Relaxed crystal structures

Ag2InI5 (C2), relaxed in r2SCAN:
{"group": "C2", "cell": {"a": 14.089, "b": 6.374, "c": 10.102, "beta": 134.49}, "sites": [["In", "2a", 0, 0, 0], ["Ag", "4c", 0.4141, 0.0133, 0.2236], ["I", "2b", 0, 0.7823, 0.5], ["I", "4c", 0.2041, 0.734, 0.1167], ["I", "4c", 0.8937, 0.2321, 0.6952]]}

Ag3GaI6 (C2), relaxed in r2SCAN:
{"group": "C2", "cell": {"a": 14.676, "b": 6.278, "c": 8.891, "beta": 110.35}, "sites": [["Ga", "2a", 0, 0, 0], ["Ag", "2b", 0, -0.0286, 0.5], ["Ag", "4c", 0.1759, 0.5136, 0.343], ["I", "4c", -0.0038, 0.2501, 0.233], ["I", "4c", 0.1552, 0.7784, 0.0709], ["I", "4c", 0.8303, 0.73, 0.3879]]}
